Relaxed structures from a DFT study of one Ta atom on free-standing monolayer 1H-MoS2 with Re in place of one Mo

They can include metastable forms and reference structures, such as a clean host or a free molecule. Learned potentials proposed many of the starting structures, and made any amorphous part.

A slab (Mo26ReS54Ta, net moment 2 μB), relaxed in r2SCAN+rVV10:
82
Lattice="14.2758 8.2421 0 -14.2758 8.2421 0 0 0 17" pbc="T T F"
S -0.001 2.248 6.719
S -12.333 7.119 6.719
S 12.331 7.119 6.72
S -3.185 1.838 7.031
S 3.183 1.838 7.031
S -7.904 4.563 7.033
S -4.759 4.586 7.032
S 4.756 4.586 7.032
S 7.902 4.563 7.033
S -1.615 4.663 7.03
S 1.613 4.663 7.03
S -9.432 7.308 7.03
S -6.324 7.317 7.04
S 6.322 7.317 7.04
S 9.43 7.308 7.03
S -3.177 7.35 7.04
S -0.001 7.359 7.033
S 3.175 7.35 7.04
S -7.926 10.069 7.032
S -4.779 10.059 7.04
S -1.595 10.071 7.032
S 1.592 10.071 7.032
S 4.777 10.059 7.04
S 7.924 10.069 7.032
S -3.232 12.755 7.03
S -0.001 12.807 7.031
S 3.23 12.755 7.03
Ta -0.001 0.002 7.292
Mo -4.763 2.749 8.581
Mo 4.761 2.749 8.581
Mo -1.588 2.815 8.551
Mo 1.586 2.815 8.551
Mo -9.479 5.472 8.588
Mo -6.334 5.488 8.598
Mo -3.184 5.527 8.595
Mo -0.001 5.54 8.588
Mo 3.182 5.527 8.595
Mo 6.332 5.488 8.598
Mo 9.477 5.472 8.588
Mo -11.046 8.209 8.551
Mo -7.899 8.236 8.595
Mo -4.76 8.242 8.603
Mo 4.758 8.242 8.604
Mo 7.897 8.236 8.595
Mo 11.044 8.209 8.551
Mo -1.587 8.256 8.598
Mo 1.585 8.256 8.598
Mo -6.358 10.983 8.598
Mo -3.196 10.964 8.595
Mo -0.001 10.985 8.581
Mo 3.193 10.964 8.595
Mo 6.356 10.983 8.598
Mo -1.645 13.702 8.551
Mo 1.642 13.702 8.551
Re -0.001 0.001 9.612
S -3.164 1.826 10.089
S 3.162 1.826 10.089
S -1.604 4.621 10.134
S 1.602 4.621 10.134
S -9.474 7.32 10.135
S 9.472 7.32 10.135
S -3.201 12.786 10.135
S -0.001 12.831 10.09
S 3.199 12.786 10.135
S -7.913 4.568 10.159
S -4.753 4.572 10.151
S 4.751 4.572 10.151
S 7.911 4.568 10.158
S -6.333 7.316 10.161
S -3.171 7.343 10.161
S -0.001 7.348 10.158
S 3.169 7.343 10.161
S 6.331 7.316 10.161
S -7.941 10.071 10.151
S -4.775 10.067 10.161
S -1.585 10.083 10.151
S 1.583 10.083 10.151
S 4.773 10.067 10.161
S 7.939 10.071 10.151
S -0.001 2.131 10.281
S -12.433 7.177 10.281
S 12.431 7.177 10.281

A slab (Mo26ReS54Ta, net moment 2 μB), relaxed in r2SCAN+rVV10:
82
Lattice="14.2758 8.2421 0 -14.2758 8.2421 0 0 0 17" pbc="T T F"
S -0.002 2.123 6.719
S -1.845 15.414 6.721
S 1.841 15.413 6.717
S -4.753 4.565 6.847
S 4.75 4.566 6.847
S -6.333 7.31 6.836
S -3.172 7.336 6.836
S -0.002 7.341 6.839
S 3.169 7.336 6.836
S 6.33 7.31 6.837
S -7.942 10.065 6.846
S -4.775 10.062 6.836
S -1.586 10.077 6.847
S 1.582 10.077 6.847
S 4.772 10.061 6.836
S 7.939 10.065 6.848
S -6.365 12.804 6.84
S 6.362 12.804 6.839
S -1.604 4.613 6.864
S 1.601 4.614 6.864
S -9.476 7.314 6.863
S 9.472 7.314 6.865
S -11.115 10.062 6.909
S 11.112 10.061 6.911
S -3.201 12.781 6.865
S -0.003 12.826 6.91
S 3.197 12.78 6.863
Re -0.001 16.479 7.392
Mo -1.588 2.809 8.449
Mo 1.585 2.809 8.448
Mo -6.335 5.481 8.399
Mo -3.185 5.52 8.403
Mo -0.002 5.534 8.41
Mo 3.182 5.52 8.403
Mo 6.332 5.481 8.4
Mo -11.047 8.203 8.447
Mo -7.9 8.23 8.402
Mo -4.76 8.236 8.394
Mo -1.588 8.249 8.4
Mo 1.584 8.249 8.4
Mo 4.757 8.236 8.394
Mo 7.897 8.229 8.404
Mo 11.043 8.202 8.45
Mo -9.515 10.985 8.417
Mo -6.358 10.977 8.399
Mo -3.196 10.958 8.404
Mo -0.002 10.979 8.418
Mo 3.192 10.958 8.403
Mo 6.355 10.977 8.4
Mo 9.512 10.985 8.418
Mo -4.799 13.708 8.411
Mo -1.646 13.696 8.45
Mo 1.642 13.696 8.447
Mo 4.796 13.708 8.409
Ta -0.004 16.479 9.712
S -4.76 4.581 9.966
S 4.756 4.58 9.966
S -1.616 4.657 9.968
S 1.613 4.657 9.968
S -9.433 7.302 9.967
S -6.325 7.311 9.957
S -3.178 7.344 9.958
S 3.174 7.344 9.958
S 6.321 7.311 9.958
S 9.428 7.302 9.969
S -0.002 7.353 9.965
S -11.093 10.074 9.967
S -7.927 10.062 9.965
S -4.779 10.052 9.958
S -1.595 10.064 9.966
S 1.592 10.064 9.966
S 4.776 10.053 9.958
S 7.923 10.063 9.966
S 11.09 10.075 9.969
S -3.233 12.748 9.969
S 3.23 12.749 9.967
S -6.375 12.798 9.965
S -0.001 12.8 9.968
S 6.371 12.799 9.964
S -0.001 2.241 10.282
S -1.948 15.354 10.283
S 1.943 15.355 10.28

A slab (Mo26ReS54Ta, net moment 4 μB), relaxed in r2SCAN+rVV10:
82
Lattice="14.2758 8.2421 0 -14.2758 8.2421 0 0 0 17" pbc="T T F"
S 12.097 7.15 6.517
S -12.151 7.147 6.745
S -3.394 12.707 6.904
S 0.036 13.014 6.938
S -3.203 1.9 6.996
S -4.763 4.587 7.042
S -3.182 7.345 7.021
S -0.007 7.337 7.027
S 9.32 7.306 7.005
S -1.613 10.105 6.977
S 1.587 10.095 6.993
S 7.9 10.052 7.049
S 3.308 12.747 7.027
S 4.693 4.534 7.138
S 7.805 4.54 7.066
S -7.877 4.55 7.058
S -1.578 4.585 7.062
S 1.567 4.572 7.112
S -9.364 7.302 7.104
S -6.325 7.319 7.077
S 3.154 7.315 7.073
S 6.277 7.284 7.078
S -4.842 10.049 7.05
S 4.776 10.035 7.053
S -7.998 10.07 7.131
S 3.104 1.812 7.244
S 0.012 1.68 7.309
Ta -0.072 15.693 7.468
Mo 10.999 8.261 8.438
Mo -1.835 13.695 8.361
Mo -0.016 11.062 8.492
Mo 1.784 13.742 8.548
Mo -9.421 5.445 8.635
Mo -6.316 5.479 8.626
Mo -3.176 5.525 8.589
Mo -0.014 5.541 8.63
Mo 9.428 5.46 8.559
Mo -4.747 8.24 8.611
Mo 4.734 8.231 8.631
Mo 7.863 8.225 8.618
Mo -1.594 8.285 8.556
Mo 1.558 8.282 8.582
Mo -6.39 10.979 8.648
Mo -3.227 10.989 8.551
Mo 3.188 10.959 8.586
Mo 6.354 10.969 8.618
Mo 9.496 10.984 8.588
Mo 4.718 2.73 8.725
Mo -1.668 2.788 8.654
Mo 3.129 5.519 8.671
Mo 6.283 5.479 8.663
Mo -10.945 8.104 8.712
Mo -7.861 8.23 8.677
Mo 1.514 2.88 8.801
Re -13.58 8.564 9.516
S -1.416 15.635 9.711
S -0.07 12.944 9.95
S 9.527 7.317 10.093
S -3.143 7.362 10.145
S -0.032 7.404 10.144
S 11.054 10.015 10.121
S 1.516 10.142 10.101
S -1.572 10.15 10.076
S -3.216 12.838 10.096
S -4.732 4.566 10.159
S 4.709 4.589 10.247
S 7.903 4.579 10.189
S -1.642 4.657 10.171
S -9.348 7.251 10.248
S -6.269 7.302 10.203
S 6.307 7.321 10.206
S 3.121 7.387 10.184
S -7.93 10.067 10.248
S -4.752 10.078 10.162
S 4.751 10.061 10.171
S 7.929 10.058 10.17
S 3.246 12.734 10.167
S 6.406 12.774 10.197
S 1.548 4.728 10.28
S -11.16 10.009 10.274
S -0.146 2.21 10.483
S 1.997 15.276 10.459
